Relaxed structures from a DFT study of the asymmetric 48.2° grain boundary (5 -7 1)/(-1 -1 1) (Σ15) in L12 Al3Lu

They can include metastable forms and reference structures, such as a clean host or a free molecule. Learned potentials proposed many of the starting structures, and made any amorphous part.

A form of the boundary (192 Al and 64 Lu atoms), relaxed in r2SCAN:
256
Lattice="10.1897 0 0.0014 5.0948 14.7075 0.0006 2.067 2.7323 31.4261" pbc="T T T"
Al 11.039 6.177 0.244
Al 13.586 13.533 0.232
Al 5.94 6.189 0.254
Lu 8.487 13.528 0.263
Al 2.549 3.806 0.721
Al 7.64 3.82 0.705
Lu 5.094 11.185 0.73
Al 10.177 11.172 0.734
Al 4.247 1.468 1.21
Al 9.337 1.479 1.203
Al 6.805 8.833 1.24
Lu 11.887 8.825 1.182
Al 3.394 6.475 1.727
Lu 8.507 6.458 1.658
Al 5.944 13.833 1.688
Al 11.037 13.826 1.673
Lu 5.095 4.119 2.157
Al 10.2 4.11 2.16
Al 7.638 11.455 2.209
Al 12.744 11.467 2.178
Al 6.773 1.753 2.618
Al 4.291 9.063 2.592
Lu 1.693 1.759 2.676
Al 9.329 9.116 2.681
Al 5.97 6.767 3.109
Al 11.049 6.779 3.147
Lu 13.574 14.127 3.107
Al 8.502 14.141 3.166
Al 2.546 4.427 3.63
Al 7.644 4.374 3.575
Al 5.154 11.819 3.606
Lu 10.182 11.789 3.62
Al 9.335 2.046 4.065
Al 4.233 2.093 4.12
Al 11.844 9.435 4.079
Lu 6.795 9.401 4.271
Al 8.458 7.016 4.478
Al 5.939 14.382 4.617
Al 11.016 14.426 4.579
Lu 3.473 7.101 4.681
Al 5.157 4.645 5.038
Lu 10.111 4.683 5.051
Al 4.06 9.907 5.115
Al 7.675 12.107 5.068
Al 12.715 12.115 5.054
Lu 6.828 2.313 5.483
Al 1.62 2.348 5.581
Al 9.439 9.771 5.716
Al 10.905 7.495 5.858
Al 13.613 14.735 6.028
Lu 8.492 14.836 6.098
Al 2.65 4.803 6.36
Lu 5.126 12.165 6.561
Al 10.239 12.343 6.656
Al 7.598 4.731 6.822
Al 9.31 2.549 7.127
Al 4.352 2.837 7.068
Lu 12.199 9.989 7.118
Al 5.092 8.788 7.194
Al 5.19 6.048 7.251
Lu 8.145 7.492 7.293
Al 7.306 10.23 7.268
Al 5.727 14.949 7.415
Al 11.111 14.971 7.375
Al 12.885 7.172 7.599
Al 10.579 5.628 7.681
Al 12.672 12.892 7.671
Al 7.817 12.718 7.788
Lu 1.765 2.831 8.558
Al 6.944 2.755 8.929
Al 4.357 4.328 9.483
Al 6.925 5.808 9.514
Al 4.437 10.226 9.491
Lu 9.49 10.242 9.472
Al 9.638 13.19 9.618
Lu 4.487 1.371 9.668
Al 9.428 1.4 9.653
Al 6.992 8.712 9.703
Al 7.111 14.531 9.695
Lu 9.352 4.302 9.771
Al 12.115 5.674 9.812
Lu 4.455 7.293 9.805
Al 9.583 7.265 9.796
Al 12.021 8.689 9.78
Al 12.123 11.519 9.826
Al 6.869 11.588 9.806
Lu 14.625 13.159 9.766
Al 12.157 14.691 9.777
Lu 1.045 1.373 12.047
Al 3.572 2.867 11.989
Lu 6.153 4.283 11.969
Al 6.108 1.358 12.118
Al 8.686 2.815 12.141
Al 11.214 4.289 12.078
Al 3.613 5.783 12.138
Al 8.658 5.804 12.116
Al 6.127 7.233 12.14
Al 3.55 8.744 12.126
Al 8.678 8.748 12.092
Lu 6.09 10.17 12.105
Al 11.15 10.179 12.118
Al 8.662 11.647 12.077
Al 13.759 11.661 12.123
Al 6.123 13.137 12.129
Lu 11.21 13.129 12.12
Al 8.687 14.617 12.096
Al 13.787 14.595 12.146
Lu 11.23 7.233 12.178
Al 2.732 1.363 14.49
Lu 7.824 1.36 14.52
Al 5.277 2.836 14.472
Al 10.378 2.821 14.508
Lu 2.735 4.293 14.475
Al 7.815 4.299 14.5
Al 5.292 5.756 14.497
Al 10.373 5.762 14.526
Al 12.94 7.245 14.528
Lu 7.833 7.25 14.523
Al 5.274 8.716 14.521
Al 10.373 8.718 14.532
Al 7.835 10.197 14.496
Lu 12.907 10.197 14.509
Al 5.279 11.661 14.54
Al 10.363 11.667 14.515
Lu 7.833 13.137 14.505
Al 12.921 13.132 14.54
Al 10.373 14.605 14.517
Al 15.479 14.608 14.523
Al 1.873 2.832 16.905
Al 6.979 2.835 16.911
Al 4.43 4.308 16.888
Lu 9.519 4.303 16.924
Al 6.988 5.773 16.913
Al 12.072 5.779 16.888
Lu 4.445 7.243 16.919
Al 9.516 7.243 16.932
Al 6.978 8.722 16.896
Al 12.078 8.724 16.907
Al 4.411 10.195 16.9
Lu 9.518 10.19 16.905
Al 6.979 11.678 16.902
Al 12.06 11.684 16.931
Al 9.536 13.141 16.928
Al 6.973 14.619 16.92
Lu 9.528 16.08 16.908
Al 14.619 16.076 16.938
Lu 14.616 13.147 16.953
Al 12.074 14.604 16.956
Lu 6.121 10.207 19.25
Al 3.565 2.845 19.282
Al 8.665 2.822 19.332
Lu 6.141 4.311 19.308
Al 11.228 4.303 19.299
Al 3.592 5.779 19.305
Al 6.201 7.26 19.31
Lu 11.261 7.27 19.323
Al 8.674 8.692 19.336
Al 13.801 8.696 19.302
Al 11.225 10.207 19.288
Al 8.693 11.636 19.312
Al 13.738 11.656 19.29
Al 6.137 13.151 19.35
Al 8.666 14.625 19.288
Al 11.244 16.081 19.31
Al 8.689 5.793 19.351
Al 13.78 14.572 19.439
Lu 16.307 16.067 19.381
Lu 11.198 13.157 19.459
Al 5.229 5.921 21.602
Al 10.483 5.852 21.622
Al 5.33 8.751 21.648
Lu 12.896 10.146 21.623
Al 7.768 10.175 21.632
Al 5.236 11.766 21.616
Al 5.194 2.749 21.651
Al 10.241 2.909 21.733
Lu 2.726 4.281 21.662
Al 10.359 8.728 21.725
Lu 7.999 13.137 21.657
Al 7.714 4.25 21.81
Al 7.924 16.04 21.775
Lu 12.865 16.069 21.76
Al 12.914 7.214 21.938
Al 10.426 11.632 21.914
Al 12.994 13.112 21.945
Lu 7.862 7.198 21.956
Al 10.408 14.685 22.499
Lu 15.587 14.608 22.87
Al 9.535 4.721 23.64
Al 6.773 11.812 23.747
Al 4.679 4.548 23.757
Al 4.467 10.268 23.829
Al 11.625 2.491 24.013
Al 6.241 2.468 24.053
Lu 9.207 9.948 24.135
Al 10.046 7.21 24.16
Al 12.259 8.652 24.234
Al 12.162 11.392 24.177
Lu 5.153 7.45 24.31
Al 8.042 14.891 24.301
Al 13 14.603 24.361
Al 9.754 12.709 24.606
Al 7.113 5.097 24.772
Lu 12.225 5.275 24.867
Al 14.701 12.637 25.069
Lu 8.859 2.603 25.33
Al 3.738 2.705 25.4
Al 6.446 9.945 25.57
Al 7.912 7.668 25.712
Al 15.732 15.092 25.847
Lu 10.524 15.127 25.945
Al 13.291 7.532 26.313
Al 4.637 5.325 26.374
Al 9.676 5.333 26.36
Lu 7.24 12.757 26.377
Al 12.195 12.795 26.39
Lu 13.878 10.339 26.747
Al 6.336 3.014 26.85
Al 11.413 3.058 26.811
Al 8.893 10.424 26.95
Lu 10.557 8.039 27.157
Al 5.507 8.005 27.349
Al 13.118 15.347 27.308
Al 8.017 15.394 27.363
Al 12.197 5.62 27.822
Lu 7.17 5.651 27.808
Al 14.805 13.013 27.798
Al 9.708 13.066 27.853
Lu 3.777 3.313 28.321
Al 8.85 3.298 28.262
Al 6.303 10.66 28.281
Al 11.381 10.673 28.319
Al 8.022 8.324 28.747
Al 13.06 8.377 28.837
Al 10.578 15.687 28.81
Lu 15.658 15.68 28.752
Al 4.608 5.973 29.25
Al 9.713 5.985 29.219
Al 7.152 13.33 29.268
Lu 12.256 13.321 29.271
Al 11.407 3.607 29.74
Al 13.958 10.965 29.701
Al 6.315 3.614 29.755
Lu 8.845 10.982 29.77
Lu 5.465 8.615 30.246
Al 10.546 8.607 30.188
Al 8.014 15.961 30.225
Al 13.105 15.972 30.218
Al 7.174 6.267 30.694
Lu 12.258 6.255 30.698
Al 9.711 13.619 30.723
Al 14.802 13.634 30.708
Al 3.765 3.907 31.196
Lu 8.865 3.912 31.165
Al 6.313 11.263 31.184
Al 11.412 11.251 31.174

A form of the boundary (192 Al and 64 Lu atoms), relaxed in r2SCAN:
256
Lattice="10.1897 0 0.0039 5.0948 14.7075 0.0098 2.1142 2.7616 31.4047" pbc="T T T"
Al 5.957 6.144 0.206
Al 11.033 6.169 0.225
Al 13.587 13.541 0.229
Lu 8.492 13.53 0.257
Al 2.539 3.793 0.723
Al 7.639 3.805 0.723
Lu 5.104 11.203 0.727
Al 10.195 11.2 0.736
Al 4.239 1.454 1.225
Al 9.334 1.468 1.207
Lu 11.886 8.832 1.173
Al 6.807 8.855 1.235
Lu 8.513 6.459 1.642
Al 3.39 6.467 1.71
Al 5.947 13.834 1.699
Al 11.027 13.84 1.695
Lu 5.083 4.093 2.144
Al 10.184 4.097 2.161
Al 7.649 11.471 2.216
Al 12.75 11.479 2.178
Al 6.762 1.753 2.648
Al 4.271 9.114 2.587
Lu 1.678 1.746 2.691
Al 9.345 9.14 2.659
Al 5.932 6.801 2.946
Al 11.092 6.75 3.111
Lu 13.569 14.132 3.12
Al 8.489 14.136 3.222
Al 2.539 4.399 3.621
Al 7.6 4.431 3.615
Al 5.152 11.829 3.625
Lu 10.205 11.796 3.629
Al 9.309 2.051 4.083
Al 11.885 9.439 4.066
Al 4.203 2.021 4.163
Lu 6.824 9.419 4.247
Al 8.617 7.099 4.441
Lu 3.476 7.077 4.64
Al 10.983 14.421 4.638
Al 5.939 14.374 4.676
Al 5.052 4.563 5.026
Lu 10.11 4.674 5.04
Al 7.692 12.125 5.099
Al 12.739 12.103 5.066
Al 4.108 9.889 5.156
Lu 6.801 2.336 5.528
Al 6.259 6.912 5.543
Al 1.62 2.319 5.603
Al 9.503 9.742 5.632
Al 10.97 7.466 5.838
Al 13.581 14.739 6.021
Al 2.573 4.804 6.336
Lu 8.422 14.752 6.346
Lu 5.173 12.165 6.62
Al 10.157 12.251 6.746
Al 7.603 4.799 6.875
Al 9.284 2.579 7.146
Al 4.315 2.858 7.105
Lu 12.216 9.971 7.115
Al 5.228 8.765 7.217
Lu 8.332 7.571 7.331
Al 7.491 10.418 7.259
Al 4.972 5.773 7.429
Al 11.104 14.936 7.396
Al 5.61 14.99 7.444
Al 12.915 7.191 7.6
Al 10.592 5.613 7.685
Al 12.683 12.875 7.654
Lu 1.749 2.84 8.587
Al 6.937 2.806 8.994
Al 9.544 13.182 9.399
Al 6.969 5.878 9.547
Lu 9.556 10.224 9.53
Al 4.512 10.274 9.471
Al 6.989 11.751 9.539
Al 4.342 4.295 9.633
Al 7.118 14.524 9.573
Lu 4.495 1.37 9.658
Al 9.409 1.431 9.678
Al 7.022 8.769 9.665
Lu 9.361 4.336 9.789
Al 12.131 5.696 9.822
Lu 4.477 7.323 9.821
Al 9.628 7.274 9.848
Al 12.071 8.704 9.787
Al 12.149 11.53 9.812
Lu 14.636 13.185 9.754
Al 12.157 14.697 9.769
Lu 1.065 1.389 12.025
Al 3.604 2.865 12.013
Lu 6.193 4.306 11.985
Lu 6.132 10.218 12.046
Al 8.677 11.676 12.015
Al 6.137 1.376 12.102
Al 11.25 4.307 12.082
Al 3.648 5.8 12.146
Al 8.696 5.828 12.135
Al 6.174 7.27 12.132
Al 3.594 8.773 12.133
Al 8.706 8.775 12.097
Al 11.184 10.207 12.116
Al 13.787 11.686 12.103
Lu 11.213 13.148 12.073
Al 6.159 13.162 12.066
Al 8.697 14.638 12.058
Al 13.799 14.613 12.136
Al 8.715 2.839 12.151
Lu 11.271 7.261 12.187
Al 2.753 1.385 14.472
Lu 7.849 1.381 14.517
Al 10.409 2.84 14.505
Al 5.309 2.859 14.466
Lu 2.768 4.317 14.481
Al 7.847 4.322 14.51
Al 5.327 5.782 14.494
Al 10.404 5.782 14.53
Lu 7.865 7.273 14.523
Al 12.969 7.269 14.531
Al 10.398 8.741 14.526
Al 5.311 8.752 14.494
Al 7.856 10.22 14.466
Lu 12.931 10.219 14.5
Al 5.303 11.685 14.5
Al 10.386 11.69 14.484
Lu 7.853 13.158 14.461
Al 12.934 13.154 14.513
Al 10.392 14.629 14.482
Al 15.5 14.629 14.496
Al 1.898 2.841 16.922
Al 7.007 2.84 16.936
Al 4.465 4.315 16.906
Al 7.012 5.78 16.935
Al 12.095 5.784 16.918
Lu 4.468 7.25 16.919
Al 7 8.728 16.893
Al 12.088 8.717 16.925
Al 4.43 10.2 16.888
Lu 9.533 10.197 16.896
Al 6.995 11.687 16.888
Al 12.071 11.687 16.925
Al 9.552 13.147 16.908
Lu 14.631 13.152 16.937
Al 6.99 14.629 16.914
Lu 9.55 16.088 16.901
Al 14.646 16.084 16.947
Lu 9.546 4.311 16.957
Al 9.543 7.249 16.953
Al 12.09 14.61 16.952
Lu 6.128 10.208 19.231
Al 3.599 2.856 19.283
Lu 6.186 4.321 19.345
Al 3.612 5.783 19.316
Al 6.214 7.262 19.303
Al 8.693 8.694 19.322
Al 13.805 8.696 19.286
Al 11.225 10.199 19.286
Al 8.703 11.641 19.283
Al 13.751 11.669 19.272
Al 6.149 13.162 19.336
Al 8.684 14.63 19.267
Al 11.262 16.093 19.316
Al 8.702 2.831 19.361
Al 11.24 4.307 19.352
Al 8.721 5.793 19.403
Lu 11.266 7.251 19.373
Lu 11.205 13.163 19.434
Al 13.795 14.604 19.406
Lu 16.334 16.08 19.394
Al 5.241 2.772 21.65
Al 5.25 5.939 21.606
Al 5.328 8.765 21.631
Lu 12.922 10.146 21.597
Al 7.771 10.195 21.571
Al 5.268 11.773 21.596
Lu 8.038 13.133 21.629
Lu 2.762 4.284 21.664
Al 7.989 16.038 21.741
Al 10.28 2.945 21.846
Al 10.377 8.7 21.754
Al 13.057 13.174 21.786
Lu 12.903 16.099 21.761
Al 10.41 5.718 21.88
Lu 7.843 7.245 21.889
Al 12.886 7.195 21.948
Al 10.43 11.592 21.871
Al 7.854 4.287 22.019
Al 10.462 14.663 22.424
Lu 15.65 14.629 22.832
Al 6.806 11.856 23.734
Al 4.716 4.594 23.764
Al 4.483 10.278 23.818
Al 6.294 2.533 24.023
Al 11.789 2.479 23.974
Al 12.427 11.697 23.99
Lu 9.067 9.898 24.087
Al 9.908 7.051 24.16
Al 12.17 8.704 24.201
Lu 5.182 7.499 24.304
Al 13.084 14.611 24.313
Al 8.115 14.89 24.272
Al 9.795 12.67 24.544
Al 7.242 5.218 24.672
Lu 12.225 5.304 24.798
Lu 8.976 2.717 25.073
Al 14.825 12.666 25.082
Al 3.818 2.73 25.398
Al 6.429 10.003 25.581
Al 7.896 7.727 25.787
Al 15.779 15.15 25.816
Al 11.14 10.557 25.875
Lu 10.597 15.133 25.891
Al 9.706 5.344 26.319
Al 13.291 7.58 26.263
Al 4.66 5.366 26.353
Lu 7.289 12.795 26.379
Al 12.346 12.906 26.392
Al 11.459 3.095 26.743
Al 6.416 3.049 26.781
Lu 13.923 10.392 26.778
Al 8.782 10.371 26.977
Lu 10.575 8.05 27.172
Al 8.089 15.418 27.335
Al 13.195 15.448 27.255
Al 5.514 8.03 27.352
Al 12.247 5.64 27.794
Lu 7.194 5.673 27.789
Al 9.799 13.038 27.803
Al 14.859 13.07 27.798
Al 8.909 3.333 28.197
Lu 3.83 3.337 28.298
Al 6.307 10.719 28.307
Al 11.467 10.668 28.472
Lu 15.721 15.723 28.727
Al 8.053 8.329 28.76
Al 13.128 8.355 28.831
Al 10.636 15.716 28.771
Al 4.649 5.99 29.24
Al 9.749 5.998 29.202
Al 7.215 13.372 29.258
Lu 12.316 13.376 29.275
Al 6.372 3.629 29.724
Al 11.452 3.635 29.719
Al 14.008 11.002 29.708
Lu 8.885 11.01 29.776
Lu 5.512 8.637 30.245
Al 10.592 8.614 30.184
Al 8.065 16.001 30.211
Al 13.16 16.015 30.193
Al 7.203 6.269 30.682
Lu 12.295 6.266 30.692
Al 9.759 13.664 30.696
Al 14.86 13.676 30.695
Al 3.811 3.928 31.19
Lu 8.907 3.939 31.162
Al 6.366 11.3 31.193
Al 11.442 11.325 31.212
